Relaxed surfaces of AgFeSe2 (Ibam)

Miller indices refer to the conventional cell with roughly a = 6.1 Å, b = 10.8 Å, c = 5.8 Å. A slab's termination, or an adsorbate's site, needn't be the most stable one. Unless it was free, the lattice is the bulk crystal's, which may come from another functional.

A (010) slab with CO added as an adsorbate (4 Ag, 1 C, 4 Fe, 1 O and 8 Se atoms), relaxed in r2SCAN with the first 8 atoms held:
18
Lattice="5.7695 0 0 0 6.0678 0 0 0 22.672" pbc="T T F"
Se 2.885 1.256 5.959
Se 0 4.811 5.959
Fe 1.442 0 7.393
Fe 4.327 0 7.393
Ag 1.442 3.034 7.428
Ag 4.327 3.034 7.428
Se 0 1.229 8.852
Se 2.885 4.839 8.852
Se 2.891 1.802 11.334
Se 0.005 4.27 11.333
Ag 1.447 0.003 12.764
Ag 4.335 0.003 12.765
Fe 1.448 3.038 12.787
Fe 4.333 3.037 12.788
Se 0.007 1.787 14.226
Se 2.891 4.29 14.221
C 0.134 4.847 16.422
O 0.501 4.86 17.488

A (010) slab (4 Ag, 4 Fe and 8 Se atoms), relaxed in r2SCAN with the first 8 atoms held:
16
Lattice="5.7695 0 0 0 6.0678 0 0 0 22.672" pbc="T T F"
Se 2.885 1.256 5.959
Se 0 4.811 5.959
Fe 1.442 0 7.393
Fe 4.327 0 7.393
Ag 1.442 3.034 7.428
Ag 4.327 3.034 7.428
Se 0 1.229 8.852
Se 2.885 4.839 8.852
Se 2.891 1.802 11.334
Se 0.005 4.27 11.333
Ag 1.447 0.003 12.764
Ag 4.335 0.003 12.765
Fe 1.448 3.038 12.787
Fe 4.333 3.037 12.788
Se 0.007 1.787 14.226
Se 2.891 4.29 14.221
